Relaxed structures: Fm-3m YN(100) on P63mc AlN(10-10)

4 cells of YN(100) on 3 of AlN(10-10), with [001] along [0001]; the film is strained by +1.7% and −4.8% in the plane and +1.0% along its normal. The learned potential PET-MAD placed the film on the substrate, for up to three pairs of terminations. DFT then relaxed up to 6 Å on each side of the interface, with the rest of the substrate held and the rest of the film rigid, and the same atoms of each slab alone.

The interface (42 Al, 82 N and 40 Y atoms), relaxed in r2SCAN+rVV10:
164
Lattice="0 4.9718 0 -9.3047 0 0 0 0 56" pbc="T T F"
N -6.205 3.088 7.148
N -3.103 3.088 7.148
N -0.002 3.088 7.148
Al -6.206 4.838 7.344
Al -3.104 4.838 7.344
Al -0.003 4.838 7.344
Al -7.755 2.504 7.914
Al -4.653 2.504 7.914
Al -1.552 2.504 7.914
N -7.756 0.605 7.977
N -4.655 0.605 7.977
N -1.553 0.605 7.977
N -7.755 3.065 9.787
N -4.654 3.065 9.787
N -1.552 3.065 9.787
Al -7.755 4.949 9.823
Al -4.654 4.949 9.823
Al -1.552 4.949 9.823
N -6.205 0.586 10.673
N -3.103 0.586 10.673
N -0.002 0.586 10.673
Al -6.204 2.49 10.67
Al -3.103 2.49 10.67
Al -0.001 2.49 10.67
N -6.203 3.066 12.468
N -3.102 3.066 12.468
N 0 3.066 12.468
Al -6.203 4.963 12.468
Al -3.102 4.963 12.468
Al 0 4.963 12.468
N -7.754 0.58 13.363
N -4.652 0.58 13.363
N -1.551 0.58 13.363
Al -7.754 2.478 13.363
Al -4.652 2.478 13.363
Al -1.551 2.478 13.363
N -7.754 3.066 15.154
N -4.652 3.066 15.154
N -1.551 3.066 15.154
Al -7.754 4.963 15.154
Al -4.652 4.963 15.154
Al -1.551 4.963 15.154
N -6.203 0.58 16.049
N -3.102 0.58 16.049
N 0 0.58 16.049
Al -6.203 2.478 16.049
Al -3.102 2.478 16.049
Al 0 2.478 16.049
N -6.203 3.066 17.84
N -3.102 3.066 17.84
N 0 3.066 17.84
Al -6.203 4.963 17.84
Al -3.102 4.963 17.84
Al 0 4.963 17.84
N -7.754 0.58 18.735
N -4.652 0.58 18.735
N -1.551 0.58 18.735
Al -7.754 2.478 18.735
Al -4.652 2.478 18.735
Al -1.551 2.478 18.735
Al -1.551 0 20.512
N -7.701 3.069 20.541
N -4.705 3.069 20.542
N -1.552 3.069 20.521
Al -7.718 4.971 20.543
Al -4.688 4.971 20.544
Al -9.259 2.476 21.341
Al -3.148 2.476 21.343
N -9.294 0.592 21.364
N -3.112 0.592 21.366
N -6.203 0.564 21.515
Al -6.203 2.467 21.565
N -9.28 3.108 23.128
N -3.127 3.107 23.131
Al -9.302 0.02 23.167
Al -3.105 0.02 23.171
Al -6.204 4.967 23.398
N -6.204 3.037 23.487
Al -1.55 2.373 23.593
N -1.55 0.648 23.959
N -7.826 0.573 24.111
N -4.582 0.572 24.113
Al -7.909 2.43 24.231
Al -4.501 2.43 24.233
N -8.463 2.689 26.137
N -3.956 2.688 26.141
Y -8.502 0.172 26.315
Y -3.919 0.172 26.322
Y -1.558 2.694 26.716
Y -6.21 2.714 26.793
N -6.211 0.075 26.877
N -1.558 4.938 26.87
Y -6.211 0.176 29.131
Y -1.558 0.167 29.096
N -1.558 2.633 29.055
N -6.211 2.662 29.111
N -8.537 0.237 29.273
N -3.885 0.237 29.272
Y -8.541 2.637 29.259
Y -3.88 2.637 29.258
Y -8.537 0.166 31.648
N -6.211 0.166 31.648
Y -3.885 0.166 31.648
N -1.558 0.166 31.648
N -8.537 2.651 31.648
Y -6.211 2.651 31.648
N -3.885 2.651 31.648
Y -1.558 2.651 31.648
N -8.537 0.166 34.116
Y -6.211 0.166 34.116
N -3.885 0.166 34.116
Y -1.558 0.166 34.116
Y -8.537 2.651 34.116
N -6.211 2.651 34.116
Y -3.885 2.651 34.116
N -1.558 2.651 34.116
Y -8.537 0.166 36.583
N -6.211 0.166 36.583
Y -3.885 0.166 36.583
N -1.558 0.166 36.583
N -8.537 2.651 36.583
Y -6.211 2.651 36.583
N -3.885 2.651 36.583
Y -1.558 2.651 36.583
N -8.537 0.166 39.051
Y -6.211 0.166 39.051
N -3.885 0.166 39.051
Y -1.558 0.166 39.051
Y -8.537 2.651 39.051
N -6.211 2.651 39.051
Y -3.885 2.651 39.051
N -1.558 2.651 39.051
Y -8.537 0.166 41.518
N -6.211 0.166 41.518
Y -3.885 0.166 41.518
N -1.558 0.166 41.518
N -8.537 2.651 41.518
Y -6.211 2.651 41.518
N -3.885 2.651 41.518
Y -1.558 2.651 41.518
N -8.537 0.166 43.985
Y -6.211 0.166 43.985
N -3.885 0.166 43.985
Y -1.558 0.166 43.985
Y -8.537 2.651 43.985
N -6.211 2.651 43.985
Y -3.885 2.651 43.985
N -1.558 2.651 43.985
Y -8.537 0.167 46.455
N -6.211 0.162 46.471
Y -3.884 0.167 46.455
N -1.559 0.162 46.471
N -8.537 2.648 46.471
N -3.885 2.648 46.471
Y -6.211 2.653 46.455
Y -1.558 2.653 46.455
N -8.537 0.162 48.816
N -3.885 0.162 48.816
N -6.211 2.648 48.816
N -1.559 2.648 48.816
Y -6.211 0.162 48.866
Y -1.559 0.162 48.866
Y -8.537 2.648 48.866
Y -3.885 2.648 48.866

The strained slab of Fm-3m YN(100) alone (40 N and 40 Y atoms), relaxed in r2SCAN+rVV10:
80
Lattice="0 4.9718 0 -9.3047 0 0 0 0 35.84" pbc="T T F"
Y -8.539 0.16 6.871
N -6.213 0.163 6.922
Y -3.887 0.16 6.871
N -1.561 0.163 6.922
N -8.539 2.649 6.922
Y -6.213 2.646 6.871
N -3.887 2.649 6.922
Y -1.561 2.646 6.871
N -8.539 0.167 9.266
Y -6.212 0.162 9.282
N -3.887 0.167 9.266
Y -1.56 0.162 9.282
Y -8.539 2.648 9.282
Y -3.886 2.648 9.282
N -6.213 2.652 9.266
N -1.561 2.652 9.266
Y -8.538 0.165 11.751
N -6.212 0.165 11.751
Y -3.886 0.165 11.751
N -1.56 0.165 11.751
N -8.538 2.651 11.751
Y -6.212 2.651 11.751
N -3.886 2.651 11.751
Y -1.56 2.651 11.751
N -8.538 0.165 14.218
Y -6.212 0.165 14.218
N -3.886 0.165 14.218
Y -1.56 0.165 14.218
Y -8.538 2.651 14.218
N -6.212 2.651 14.218
Y -3.886 2.651 14.218
N -1.56 2.651 14.218
Y -8.538 0.165 16.686
N -6.212 0.165 16.686
Y -3.886 0.165 16.686
N -1.56 0.165 16.686
N -8.538 2.651 16.686
Y -6.212 2.651 16.686
N -3.886 2.651 16.686
Y -1.56 2.651 16.686
N -8.538 0.165 19.153
Y -6.212 0.165 19.153
N -3.886 0.165 19.153
Y -1.56 0.165 19.153
Y -8.538 2.651 19.153
N -6.212 2.651 19.153
Y -3.886 2.651 19.153
N -1.56 2.651 19.153
Y -8.538 0.165 21.62
N -6.212 0.165 21.62
Y -3.886 0.165 21.62
N -1.56 0.165 21.62
N -8.538 2.651 21.62
Y -6.212 2.651 21.62
N -3.886 2.651 21.62
Y -1.56 2.651 21.62
N -8.538 0.165 24.088
Y -6.212 0.165 24.088
N -3.886 0.165 24.088
Y -1.56 0.165 24.088
Y -8.538 2.651 24.088
N -6.212 2.651 24.088
Y -3.886 2.651 24.088
N -1.56 2.651 24.088
Y -8.538 0.166 26.557
N -6.212 0.161 26.573
Y -3.885 0.166 26.557
N -1.56 0.161 26.573
N -8.539 2.647 26.573
N -3.886 2.647 26.573
Y -6.212 2.652 26.557
Y -1.559 2.652 26.557
N -8.539 0.161 28.919
N -3.886 0.161 28.919
N -6.212 2.647 28.919
N -1.56 2.647 28.919
Y -6.212 0.161 28.969
Y -1.56 0.161 28.969
Y -8.539 2.647 28.969
Y -3.886 2.647 28.969
